Relaxed surfaces of TiPtGa (P63/mmc)

Miller indices refer to the conventional cell with roughly a = 4.3 Å, c = 5.5 Å. A slab's termination, or an adsorbate's site, needn't be the most stable one. Unless it was free, the lattice is the bulk crystal's, which may come from another functional.

A (0001) slab (8 Ga, 8 Pt and 8 Ti atoms), relaxed in RPBE:
24
Lattice="4.4462 0 0 0 7.701 0 0 0 25.8279" pbc="T T F"
Ti 0 0.032 7.786
Ga 0 5.096 8.635
Pt 2.223 6.481 8.686
Ga 2.223 1.362 8.797
Pt 0 2.555 8.873
Ti 2.223 3.929 9.898
Ti 0 7.698 10.245
Ga 0 2.594 11.533
Pt 0 5.142 11.502
Ga 2.223 6.392 11.536
Pt 2.223 1.274 11.554
Ti 0 0.006 12.891
Ti 2.223 3.844 12.937
Ga 2.223 1.257 14.295
Pt 0 2.577 14.274
Ga 0 5.159 14.291
Pt 2.223 6.409 14.326
Ti 2.223 3.854 15.583
Ti 0 7.623 15.93
Pt 2.223 1.295 16.955
Ga 0 2.488 17.03
Pt 0 5.071 17.142
Ga 2.223 6.455 17.193
Ti 2.223 3.818 18.042

A (0001) slab with C added as an adsorbate (1 C, 16 Ga, 16 Pt and 16 Ti atoms), relaxed in RPBE with the first 34 atoms held:
49
Lattice="4.4462 7.701 0 -4.4462 7.701 0 0 0 25.8279" pbc="T T F"
Ti 0 0.032 6.536
Ti 0 7.733 6.536
Ga 0 5.096 7.385
Pt -2.223 6.481 7.436
Pt 2.223 6.481 7.436
Ga 0 12.797 7.385
Ga -2.223 9.063 7.547
Ga 2.223 9.063 7.547
Pt 0 2.555 7.623
Pt 0 10.256 7.623
Ti -2.223 3.929 8.648
Ti 2.223 3.929 8.648
Ti 0 7.698 8.995
Ti 0 15.399 8.995
Ga 0 2.594 10.283
Pt 0 5.142 10.252
Ga -2.223 6.392 10.286
Ga 2.223 6.392 10.286
Pt -2.223 8.975 10.304
Pt 2.223 8.975 10.304
Ga 0 10.295 10.283
Pt 0 12.843 10.252
Ti 0 0.006 11.641
Ti 0 7.707 11.641
Ti -2.223 11.545 11.687
Ti 2.223 11.545 11.687
Pt 0 2.577 13.024
Ga 0 5.159 13.041
Ga -2.223 8.958 13.045
Ga 2.223 8.958 13.045
Pt 0 10.278 13.024
Ga 0 12.86 13.041
Pt -2.223 6.409 13.076
Pt 2.223 6.409 13.076
Ti -2.176 3.82 14.374
Ti 2.176 3.82 14.374
Ti 0 15.37 14.59
Ti 0 7.644 14.675
Pt -2.194 8.974 15.684
Pt 2.195 8.974 15.684
Pt 0 5.17 15.754
Ga -2.285 6.412 15.881
Ga 2.286 6.412 15.881
Ga 0 10.21 15.881
Pt 0 12.736 15.878
Ga 0 2.042 16.381
Ti -2.02 3.776 16.978
Ti 2.02 3.775 16.978
C 0.001 3.803 17.392

A (0001) slab (16 Ga, 16 Pt and 16 Ti atoms), relaxed in RPBE with the first 34 atoms held:
48
Lattice="4.4462 7.701 0 -4.4462 7.701 0 0 0 25.8279" pbc="T T F"
Ti 0 0.032 6.536
Ti 0 7.733 6.536
Ga 0 5.096 7.385
Pt -2.223 6.481 7.436
Pt 2.223 6.481 7.436
Ga 0 12.797 7.385
Ga -2.223 9.063 7.547
Ga 2.223 9.063 7.547
Pt 0 2.555 7.623
Pt 0 10.256 7.623
Ti -2.223 3.929 8.648
Ti 2.223 3.929 8.648
Ti 0 7.698 8.995
Ti 0 15.399 8.995
Ga 0 2.594 10.283
Pt 0 5.142 10.252
Ga -2.223 6.392 10.286
Ga 2.223 6.392 10.286
Pt -2.223 8.975 10.304
Pt 2.223 8.975 10.304
Ga 0 10.295 10.283
Pt 0 12.843 10.252
Ti 0 0.006 11.641
Ti 0 7.707 11.641
Ti -2.223 11.545 11.687
Ti 2.223 11.545 11.687
Pt 0 2.577 13.024
Ga 0 5.159 13.041
Ga -2.223 8.958 13.045
Ga 2.223 8.958 13.045
Pt 0 10.278 13.024
Ga 0 12.86 13.041
Pt -2.223 6.409 13.076
Pt 2.223 6.409 13.076
Ti -2.223 3.856 14.337
Ti 2.223 3.856 14.337
Ti 0 7.618 14.687
Ti 0 15.32 14.686
Pt -2.223 8.995 15.706
Pt 2.223 8.995 15.706
Ga 0 2.486 15.779
Ga 0 10.187 15.775
Pt 0 5.069 15.896
Ga -2.223 6.455 15.948
Ga 2.223 6.455 15.948
Pt 0 12.77 15.895
Ti -2.223 11.515 16.794
Ti 2.223 11.515 16.794
